Relaxed structures from a DFT study of the aqueous cleavage of the Si-N bond of Si(NH2)2-NH in the ring Si(NH2)2NH(SiH2NH)2 (a cluster model of silicon nitride) by HF with H3O⁺; 3 further explicit waters, its parts already together

They can include metastable forms and fragments. Learned potentials proposed many of the starting structures.

The reactants' complex (1 F, 21 H, 5 N, 4 O and 3 Si atoms, charge +1, singlet), relaxed in B3LYP-D4 in a continuum of water:
34
pbc="F F F"
N 1.192 -0.582 0.207
Si -0.456 0.025 0.657
N -0.883 0.899 -0.855
N -1.546 -1.228 0.919
Si -2.22 -1.814 2.416
N -1.67 -0.727 3.634
Si -1.093 0.895 3.539
N -0.332 1.054 1.977
F 1.021 2.376 -1.808
O 2.797 1.69 -0.048
O -1.42 -1.219 -2.619
O 1.277 -1.548 -2.429
O 1.941 0.761 -3.625
H 1.889 0.214 0.18
H 1.241 -1.043 -0.739
H -1.706 1.499 -0.717
H -0.098 1.532 -1.249
H -1.888 -1.701 0.078
H -1.754 -3.183 2.743
H -3.695 -1.862 2.256
H -1.682 -1.114 4.581
H -0.109 1.134 4.619
H -2.172 1.908 3.661
H 1.619 1.424 -2.951
H -1.138 0.215 -1.615
H 0.25 1.887 1.855
H 2.169 2.08 -0.718
H 2.76 2.28 0.72
H -1.696 -1.013 -3.524
H -0.469 -1.477 -2.687
H 1.831 -2.293 -2.707
H 1.612 -0.746 -2.919
H 1.54 -1.262 0.895
H 2.888 0.937 -3.728

The products' complex (1 F, 21 H, 5 N, 4 O and 3 Si atoms, charge +1, singlet), relaxed in B3LYP-D4 in a continuum of water:
34
pbc="F F F"
N 2.744 -0.219 -0.745
Si 1.097 -0.792 0.157
N 0.529 1.058 0.059
N -0.673 -1.242 0.873
Si -2.04 -1.532 -0.278
N -2.384 -0.14 -1.205
Si -1.82 0.372 -2.767
N -0.47 1.457 -2.743
F 0.455 -1.019 -1.418
O -1.45 1.221 2.334
O 1.732 -0.42 1.719
O 0.993 1.466 3.512
O 1.629 -2.422 0.26
H 3.25 -1.035 -1.1
H 3.385 0.27 -0.112
H 1.29 1.705 0.283
H -0.222 1.278 0.731
H -0.527 -2.082 1.444
H -3.199 -1.836 0.589
H -1.668 -2.698 -1.097
H -3.071 0.487 -0.781
H -2.953 1.105 -3.38
H -1.475 -0.844 -3.534
H -0.978 -0.519 1.545
H 0.175 1.312 -0.885
H 0.427 1.125 -3.097
H -2.047 1.98 2.405
H 1.089 1.095 4.401
H 2.14 -1.183 2.152
H -0.663 1.431 2.894
H 2.587 0.397 -1.55
H 1.315 0.757 2.895
H -0.625 2.42 -3.042
H 1.428 -2.955 -0.521

An intermediate (1 F, 21 H, 5 N, 4 O and 3 Si atoms, charge +1, singlet), relaxed in B3LYP-D4 in a continuum of water:
34
pbc="F F F"
N -1.358 1.132 1.655
Si -0.975 0.61 -0.214
N -0.462 0.438 -2.076
N -2.623 0.194 -0.514
Si -3.467 -1.059 0.335
N -2.287 -1.823 1.35
Si -0.593 -2.092 1.112
N 0.059 -0.686 0.307
F -0.422 2.153 -0.347
O 2.258 -1.613 -1.55
O 2.925 2.383 0.122
O 2.385 1.055 -2.182
O 2.049 0.564 1.977
H -0.512 1.448 2.14
H -1.759 0.382 2.227
H -0.996 1.07 -2.683
H -0.61 -0.509 -2.437
H -2.962 0.349 -1.464
H -4.545 -0.574 1.234
H -4.09 -1.945 -0.683
H -2.662 -2.228 2.21
H -0.267 -3.267 0.264
H -0.005 -2.314 2.455
H 2.671 1.737 0.829
H 0.537 0.674 -2.224
H 1.379 0.065 1.449
H 3.016 -1.874 -1.006
H 0.779 -0.974 -0.373
H 3.864 2.569 0.27
H 2.714 -0.095 2.228
H 2.637 1.582 -1.377
H 2.907 1.413 -2.915
H -2.022 1.913 1.689
H 2.437 -0.678 -1.806

An intermediate (1 F, 21 H, 5 N, 4 O and 3 Si atoms, charge +1, singlet), relaxed in B3LYP-D4 in a continuum of water:
34
pbc="F F F"
N -1.208 -1.255 2.393
Si 0.325 -0.598 1.384
N -0.305 1.01 1.471
N -0.018 -1.682 0.081
Si 0.378 -1.794 -1.601
N 2.081 -1.525 -1.705
Si 3.014 -1.105 -0.335
N 1.975 0.072 0.556
F 1.272 -1.187 2.596
O -2.124 1.259 -0.684
O 1.557 2.067 -1.472
O -3.618 -0.566 0.882
O -0.73 3.608 -1.28
H -2.109 -1.069 1.908
H -1.159 -2.265 2.56
H 0.304 1.811 1.318
H -1.431 1.139 0.021
H -0.748 -2.361 0.303
H -0.043 -3.142 -2.053
H -0.329 -0.792 -2.444
H 2.5 -1.382 -2.626
H 3.284 -2.202 0.614
H 4.265 -0.438 -0.745
H 1.761 0.842 -0.118
H -3.945 -1.293 0.33
H -1.82 0.715 -1.428
H -1.005 4.03 -2.108
H -3.213 0.069 0.25
H 1.474 1.578 -2.305
H -1.002 1.246 2.176
H 0.754 2.641 -1.436
H -1.27 -0.823 3.321
H 2.504 0.522 1.314
H -1.368 2.871 -1.14

An intermediate (1 F, 21 H, 5 N, 4 O and 3 Si atoms, charge +1, singlet), relaxed in B3LYP-D4 in a continuum of water:
34
pbc="F F F"
N -1.806 0.828 0.153
Si 0.153 0.923 0.443
N -0.321 1.109 2.349
N 1.907 1.074 0.764
Si 3.166 -0.006 0.353
N 2.987 -0.233 -1.361
Si 1.968 0.834 -2.221
N 0.304 0.817 -1.515
F -0.029 2.613 0.303
O -1.327 -1.413 -2.562
O 0.14 -0.811 0.538
O -3.216 -1.103 1.951
O -1.838 -2.493 -0.037
H -2.062 0.367 -0.725
H -2.224 1.761 0.12
H 0.529 1.175 2.916
H -0.854 0.312 2.714
H 2.207 1.99 1.096
H 4.463 0.616 0.729
H 3.101 -1.341 1.006
H 3.392 -1.032 -1.849
H 1.853 0.386 -3.626
H 2.369 2.254 -2.161
H -1.564 -3.416 0.073
H -0.871 1.951 2.547
H -0.213 1.615 -1.906
H -2.135 -1.045 -2.952
H -0.206 -0.02 -1.861
H -1.045 -1.94 0.209
H 0.684 -1.183 1.247
H -2.776 -1.269 2.798
H -2.808 -1.745 1.326
H -2.302 0.294 0.885
H -1.626 -1.871 -1.744

An intermediate (1 F, 21 H, 5 N, 4 O and 3 Si atoms, charge +1, singlet), relaxed in B3LYP-D4 in a continuum of water:
34
pbc="F F F"
N 1.433 -0.489 2.623
Si 0.796 0.435 0.994
N 2.733 0.806 0.656
N -0.923 0.169 1.401
Si -2.216 -0.413 0.446
N -1.7 -1.899 -0.325
Si -0.048 -2.404 -0.047
N 0.943 -1.013 -0.036
F 0.849 1.879 1.914
O 0.169 0.726 -2.935
O 0.502 1.565 -0.486
O -1.701 -1.235 -3.079
O -1.305 3.492 -0.236
H 2.126 -1.218 2.428
H 0.645 -0.956 3.081
H 3.339 -0.011 0.778
H 2.883 1.137 -0.301
H -1.23 0.678 2.23
H -2.645 0.533 -0.624
H -3.405 -0.661 1.303
H -2.399 -2.647 -0.325
H 0.021 -3.176 1.227
H 0.39 -3.309 -1.14
H -1.237 3.976 0.603
H 3.09 1.541 1.273
H 1.682 -1.024 -0.736
H -0.486 -0.016 -3.03
H 1.001 0.38 -3.293
H -0.173 2.293 -0.356
H 0.363 1.168 -1.404
H -1.729 -1.525 -2.128
H -1.421 -2.019 -3.575
H 1.842 0.143 3.318
H -2.19 3.095 -0.219

An intermediate (1 F, 21 H, 5 N, 4 O and 3 Si atoms, charge +1, singlet), relaxed in B3LYP-D4 in a continuum of water:
34
pbc="F F F"
N 1.091 -0.747 2.715
Si 0.506 0.487 1.227
N 2.477 0.811 1.062
N -1.228 0.083 1.601
Si -2.5 -0.199 0.532
N -2.036 -1.687 -0.466
Si -0.298 -2.214 -0.118
N 0.67 -0.843 0.006
F 0.543 1.706 2.442
O -0.705 1.403 -2.564
O 0.216 1.702 -0.021
O -1.978 -0.91 -3.167
O 2.378 2.55 -1.496
H 1.548 -0.246 3.481
H 1.74 -1.474 2.401
H 3.038 -0.045 1.069
H 2.706 1.3 0.188
H -1.509 0.197 2.574
H -2.755 0.811 -0.515
H -3.746 -0.554 1.241
H -2.694 -2.461 -0.297
H -0.446 -3.01 1.117
H 0.08 -3.064 -1.265
H 1.536 2.294 -1.048
H 2.824 1.403 1.822
H 1.299 -0.676 -0.778
H -1.465 -0.075 -3.006
H 0.081 1.61 -3.092
H -0.15 2.519 0.347
H -0.398 1.458 -1.621
H -2.108 -1.467 -1.494
H -1.382 -1.482 -3.675
H 0.291 -1.235 3.126
H 2.375 2.053 -2.328

An intermediate (1 F, 21 H, 5 N, 4 O and 3 Si atoms, charge +1, singlet), relaxed in B3LYP-D4 in a continuum of water:
34
pbc="F F F"
N 0.308 1.123 -2.618
Si -0.551 0.347 -1.003
N -0.445 1.939 -0.245
N -1.921 -0.209 -1.909
Si -2.579 -1.774 -1.569
N -1.293 -2.846 -1.104
Si 0.257 -2.474 -0.427
N 0.738 -0.847 -0.86
F -1.246 -0.281 0.475
O 1.61 2.257 1.319
O 2.697 -0.054 1.001
O -0.553 -0.376 3.113
O 0.458 2.085 3.617
H -0.255 1.865 -3.048
H 0.455 0.417 -3.347
H -0.434 2.751 -0.865
H -1.18 2.094 0.448
H -1.999 0.074 -2.885
H -3.235 -2.28 -2.803
H -3.623 -1.718 -0.512
H -1.554 -3.834 -1.055
H 0.269 -2.628 1.049
H 1.279 -3.401 -0.977
H 0.095 1.164 3.527
H 1.205 2.243 2.26
H 1.394 -0.863 -1.643
H 1.057 2.06 4.379
H 2.142 1.388 1.228
H 2.019 -0.383 0.346
H 3.542 -0.065 0.524
H -0.777 -0.364 2.158
H 0.107 -1.08 3.202
H 1.227 1.537 -2.423
H 0.785 2.135 0.648
